Relaxed structures: Si0.46875Ge0.53125/Si0.625Ge0.375 on Ge(001)

Each layer is strained to the substrate's lattice, and an alloy is one quasirandom cell.

A superlattice of the two layers (Ge44Si52), relaxed in r2SCAN:
96
Lattice="7.9903 0 0 0 7.9903 0 0 0 32.5715" pbc="T T T"
Ge 4.014 0.008 0.663
Ge 7.97 0.011 0.69
Ge 0.023 3.985 0.681
Ge 3.97 3.988 0.655
Si 2.006 3.99 2.048
Ge 2.007 0.005 2.069
Si 5.983 0.026 2.062
Ge 5.982 3.969 2.072
Ge 2.025 2.033 3.438
Si 5.966 1.966 3.425
Ge 2.025 5.957 3.439
Ge 5.966 6.026 3.434
Si 4.024 1.998 4.789
Ge 7.96 1.998 4.8
Si 3.997 5.992 4.823
Ge 7.989 5.992 4.838
Si 3.971 0.011 6.113
Si 4.032 3.984 6.114
Si 0.025 0.013 6.174
Si 7.957 3.982 6.175
Si 2.015 0.032 7.474
Ge 5.976 0.027 7.482
Ge 2.016 3.964 7.474
Si 5.977 3.968 7.481
Si 2.03 1.969 8.841
Si 5.961 2.028 8.841
Ge 2.03 6.025 8.845
Ge 5.96 5.96 8.844
Ge 0 1.999 10.172
Si 3.996 1.999 10.176
Si 4 5.993 10.227
Ge 7.984 5.993 10.227
Ge 4.036 0.013 11.562
Ge 7.95 0.016 11.615
Ge 0.028 3.982 11.619
Ge 3.966 3.984 11.565
Ge 2.011 0.005 12.951
Si 5.978 0.033 12.998
Si 2.011 3.99 12.973
Ge 5.978 3.963 12.988
Ge 2.026 2.017 14.344
Ge 2.025 5.974 14.343
Si 5.966 1.975 14.361
Ge 5.966 6.018 14.353
Si 4.013 1.993 15.7
Ge 7.972 1.993 15.727
Si 3.992 5.997 15.725
Ge 0.004 5.996 15.754
Si 0.004 0.008 17.109
Ge 3.992 0.008 17.082
Si 0.021 3.986 17.09
Ge 3.974 3.987 17.061
Si 1.972 0.008 18.438
Si 6.019 0.023 18.428
Si 1.972 3.986 18.437
Ge 6.02 3.969 18.436
Si 1.985 5.997 19.743
Si 1.984 1.992 19.765
Si 6.006 1.969 19.787
Ge 6.006 6.021 19.796
Si 0.003 1.988 21.117
Si 3.992 1.987 21.059
Si 0.043 5.999 21.125
Si 3.954 6 21.075
Ge 3.984 0.001 22.441
Si 0.03 3.997 22.422
Ge 3.962 3.99 22.412
Si 0.009 7.985 22.45
Si 1.97 0.024 23.785
Si 1.97 3.97 23.784
Ge 6.019 4.028 23.779
Si 6.018 7.959 23.78
Si 1.98 1.992 25.102
Ge 6.01 1.971 25.129
Ge 2.007 5.998 25.125
Si 5.983 6.019 25.153
Ge 0.041 1.99 26.533
Ge 3.956 1.988 26.469
Si 4.012 6.002 26.476
Ge 7.971 6.002 26.538
Ge 3.963 4.021 27.846
Si 0.008 0.003 27.911
Si 0.032 3.994 27.879
Ge 3.986 7.966 27.879
Si 6.015 0.027 29.217
Si 1.975 4.008 29.238
Ge 6.016 3.967 29.205
Si 1.974 7.979 29.242
Si 1.993 1.994 30.541
Si 5.996 1.977 30.569
Si 1.987 5.998 30.573
Ge 6.004 6.014 30.572
Si 0.006 1.994 31.874
Si 3.988 1.994 31.855
Si 0.022 5.997 31.917
Si 3.974 5.997 31.887
